Relaxed structures from a DFT study of the aqueous cleavage of the Si-Si bond of Si(SiH3)2(OH)-SiH3 (a cluster model of silicon) by OH⁻; 3 further explicit waters

They can include metastable forms and fragments. Learned potentials proposed many of the starting structures.

The reactants' complex (17 H, 5 O and 4 Si atoms, charge -1, singlet), relaxed in B3LYP-D4 in a continuum of water:
26
pbc="F F F"
O -0.121 0.519 0.366
Si 0.556 -0.467 -0.731
Si -0.856 -0.896 -2.573
Si 1.118 -2.578 0.164
Si 2.557 0.401 -1.635
O 1.155 2.767 0.959
O -3.24 0.552 2.517
O -2.545 1.449 -0.058
O -0.61 -0.41 2.778
H 1.964 2.494 1.414
H -0.196 -1.821 -3.538
H -2.14 -1.528 -2.156
H -1.2 0.35 -3.316
H 2.087 -2.464 1.291
H -0.076 -3.305 0.683
H 1.747 -3.441 -0.877
H 3.141 -0.55 -2.624
H 2.338 1.696 -2.34
H 3.588 0.64 -0.585
H 0.683 1.909 0.746
H -3.11 0.927 1.617
H -2.349 0.197 2.734
H -2.47 2.409 -0.161
H -1.6 1.126 0.072
H -0.041 0.079 3.39
H -0.38 -0.053 1.865

The products' complex (17 H, 5 O and 4 Si atoms, charge -1, singlet), relaxed in B3LYP-D4 in a continuum of water:
26
pbc="F F F"
O -0.886 0.587 1.034
Si -0.413 -0.903 0.433
Si -2.399 -1.756 -0.526
Si 0.222 -2.22 2.299
Si -0.644 2.772 -1.59
O 2.822 0.619 0.138
O 1.315 1.951 1.972
O 0.8 -0.841 -0.615
O 0.255 -0.971 -3.184
H -0.156 1.125 1.428
H -3.488 -1.907 0.483
H -2.93 -0.882 -1.612
H -2.175 -3.106 -1.12
H 0.591 -3.613 1.91
H -0.846 -2.338 3.335
H 1.417 -1.64 2.984
H -1.319 1.551 -2.088
H -0.609 3.778 -2.685
H -1.398 3.341 -0.448
H 3.486 0.024 0.517
H 1.556 1.659 2.864
H 1.961 1.497 1.368
H 0.456 -0.902 -2.199
H 2.067 0.016 -0.174
H 0.744 2.462 -1.182
H -0.428 -0.303 -3.34

An intermediate (17 H, 5 O and 4 Si atoms, charge -1, singlet), relaxed in B3LYP-D4 in a continuum of water:
26
pbc="F F F"
O 1.409 0.362 0.297
Si 0.001 -0.587 0.367
Si -1.608 -0.384 2.081
Si -0.387 -2.405 -1.088
Si 1.36 -2.08 1.841
O -0.83 0.645 -0.738
O 1.647 2.894 -1.183
O 0.376 1.234 -3.076
O -0.85 3.213 0.093
H 1.387 1.188 -0.228
H -2.933 0.2 1.701
H -1.896 -1.707 2.71
H -1.086 0.488 3.178
H -1.471 -2.242 -2.107
H -0.706 -3.65 -0.329
H 0.852 -2.705 -1.869
H 2.601 -2.634 1.192
H 1.901 -1.407 3.074
H 0.686 -3.307 2.389
H -1.745 0.389 -0.928
H 1.308 2.419 -1.973
H 0.831 3.194 -0.726
H -0.098 0.942 -2.25
H 0.931 0.48 -3.324
H -0.771 3.21 1.058
H -0.91 2.252 -0.162

An intermediate (17 H, 5 O and 4 Si atoms, charge -1, singlet), relaxed in B3LYP-D4 in a continuum of water:
26
pbc="F F F"
O -0.316 -1.033 -1.815
Si -0.998 0.278 -1.069
Si -2.991 0.695 -2.24
Si 0.503 2.099 -1.141
Si 0.628 1.293 2.63
O -1.401 -0.06 0.507
O -0.806 -2.617 1.394
O 2.237 -1.556 -1.182
O 1.884 -1.974 1.479
H 0.638 -1.238 -1.607
H -3.707 1.857 -1.645
H -2.72 1.006 -3.67
H -3.902 -0.483 -2.189
H -0.047 3.303 -0.463
H 1.827 1.778 -0.544
H 0.738 2.461 -2.569
H 1.199 2.695 2.469
H 1.971 0.558 2.684
H 0.389 1.338 4.135
H -0.805 0.394 1.221
H -0.979 -3.254 0.684
H -1.116 -1.751 1.039
H 2.178 -1.69 -0.199
H 2.776 -0.758 -1.296
H 1.887 -1.095 1.901
H 0.933 -2.245 1.484
